Relaxed surfaces of CuLaO2 (R-3m)

Miller indices refer to the conventional cell with roughly a = 3.8 Å, c = 17.1 Å. A slab's termination, or an adsorbate's site, needn't be the most stable one. Unless it was free, the lattice is the bulk crystal's, which may come from another functional.

A (01-12) slab (5 Cu, 5 La and 10 O atoms), relaxed in r2SCAN+U:
20
Lattice="3.8433 0 0 0 6.0925 0 0 0 29.3585" pbc="T T F"
O 0 1.91 8.039
La 1.922 0.717 8.559
Cu 0 3.619 8.606
O 0 5.346 9.145
O 1.922 0.76 10.912
Cu 1.922 2.448 11.578
La 0 5.463 11.564
O 1.922 4.13 12.245
O 0 5.65 14.011
Cu 0 1.244 14.679
La 1.922 4.29 14.679
O 0 2.93 15.347
O 1.922 4.45 17.113
Cu 1.922 0.039 17.781
La 0 3.117 17.795
O 1.922 1.727 18.447
O 0 3.233 20.214
La 1.922 1.77 20.8
Cu 0 4.961 20.752
O 0 0.577 21.319
